Relaxed structures: LiCu2BiS4

In LiCu2BiS4, every Bi atom was replaced by As or Sb. Each began in the structure of LiCu2BiS4, and the atoms and the lattice relaxed within its symmetry.

LiCu2BiS4 (I-42m), relaxed in WC (GPAW):
{"group": "I-42m", "cell": {"a": 5.471, "c": 11.006}, "sites": [["Bi", "2a", 0, 0, 0], ["Cu", "4d", 0, 0.5, 0.25], ["Li", "2b", 0, 0, 0.5], ["S", "8i", 0.2353, 0.2353, 0.6434]]}

LiCu2BiS4 (I-42m), relaxed in HSE12 (our DFT code):
{"group": "I-42m", "cell": {"a": 5.564, "c": 10.85}, "sites": [["Bi", "2a", 0, 0, 0], ["Cu", "4d", 0, 0.5, 0.25], ["Li", "2b", 0, 0, 0.5], ["S", "8i", 0.2474, 0.2474, 0.636]]}

LiCu2AsS4 (I-42m), relaxed in PBEsol (our DFT code):
{"group": "I-42m", "cell": {"a": 5.413, "c": 10.065}, "sites": [["As", "2a", 0, 0, 0], ["Cu", "4d", 0, 0.5, 0.25], ["Li", "2b", 0, 0, 0.5], ["S", "8i", 0.2346, 0.2346, 0.1317]]}

LiCu2AsS4 (I-42m), relaxed in r2SCAN+SOC (our DFT code):
{"group": "I-42m", "cell": {"a": 5.448, "c": 10.135}, "sites": [["As", "2a", 0, 0, 0], ["Cu", "4d", 0, 0.5, 0.25], ["Li", "2b", 0, 0, 0.5], ["S", "8i", 0.2324, 0.2324, 0.1298]]}

LiCu2AsS4 (I-42m), relaxed in HSE06 (our DFT code):
{"group": "I-42m", "cell": {"a": 5.497, "c": 10.115}, "sites": [["As", "2a", 0, 0, 0], ["Cu", "4d", 0, 0.5, 0.25], ["Li", "2b", 0, 0, 0.5], ["S", "8i", 0.229, 0.229, 0.1269]]}

LiCu2SbS4 (I-42m), relaxed in WC (GPAW):
{"group": "I-42m", "cell": {"a": 5.472, "c": 10.606}, "sites": [["Cu", "4d", 0, 0.5, 0.25], ["Li", "2b", 0, 0, 0.5], ["S", "8i", 0.2482, 0.2482, 0.1369], ["Sb", "2a", 0, 0, 0]]}

LiCu2SbS4 (I-42m), relaxed in r2SCAN+SOC (our DFT code):
{"group": "I-42m", "cell": {"a": 5.49, "c": 10.666}, "sites": [["Cu", "4d", 0, 0.5, 0.25], ["Li", "2b", 0, 0, 0.5], ["S", "8i", 0.2472, 0.2472, 0.1352], ["Sb", "2a", 0, 0, 0]]}

LiCu2SbS4 (I-42m), relaxed in HSE12 (our DFT code):
{"group": "I-42m", "cell": {"a": 5.545, "c": 10.593}, "sites": [["Cu", "4d", 0, 0.5, 0.25], ["Li", "2b", 0, 0, 0.5], ["S", "8i", 0.2427, 0.2427, 0.131], ["Sb", "2a", 0, 0, 0]]}

LiCu2SbS4 (I-42m), relaxed in HSE06 (our DFT code):
{"group": "I-42m", "cell": {"a": 5.545, "c": 10.612}, "sites": [["Cu", "4d", 0, 0.5, 0.25], ["Li", "2b", 0, 0, 0.5], ["S", "8i", 0.2434, 0.2434, 0.1319], ["Sb", "2a", 0, 0, 0]]}

LiCu2SbS4 (I-42m), held on the lattice of LiCu2BiS4, relaxed in r2SCAN (our DFT code):
{"group": "I-42m", "cell": {"a": 5.504, "c": 11.04}, "sites": [["Cu", "4d", 0, 0.5, 0.25], ["Li", "2b", 0, 0, 0.5], ["S", "8i", 0.2451, 0.2451, 0.1351], ["Sb", "2a", 0, 0, 0]]}

LiCu2SbS4 (I-42m), held on the lattice of LiCu2BiS4, relaxed in PBEsol (our DFT code):
{"group": "I-42m", "cell": {"a": 5.445, "c": 10.991}, "sites": [["Cu", "4d", 0, 0.5, 0.25], ["Li", "2b", 0, 0, 0.5], ["S", "8i", 0.248, 0.248, 0.1374], ["Sb", "2a", 0, 0, 0]]}

LiCu2SbS4 (I-42m), held on the lattice of LiCu2BiS4, relaxed in r2SCAN+SOC (our DFT code):
{"group": "I-42m", "cell": {"a": 5.496, "c": 11.071}, "sites": [["Cu", "4d", 0, 0.5, 0.25], ["Li", "2b", 0, 0, 0.5], ["S", "8i", 0.2452, 0.2452, 0.1351], ["Sb", "2a", 0, 0, 0]]}

LiCu2SbS4 (I-42m), held on the lattice of LiCu2BiS4, relaxed in HSE06 (our DFT code):
{"group": "I-42m", "cell": {"a": 5.563, "c": 10.889}, "sites": [["Cu", "4d", 0, 0.5, 0.25], ["Li", "2b", 0, 0, 0.5], ["S", "8i", 0.2416, 0.2416, 0.1314], ["Sb", "2a", 0, 0, 0]]}
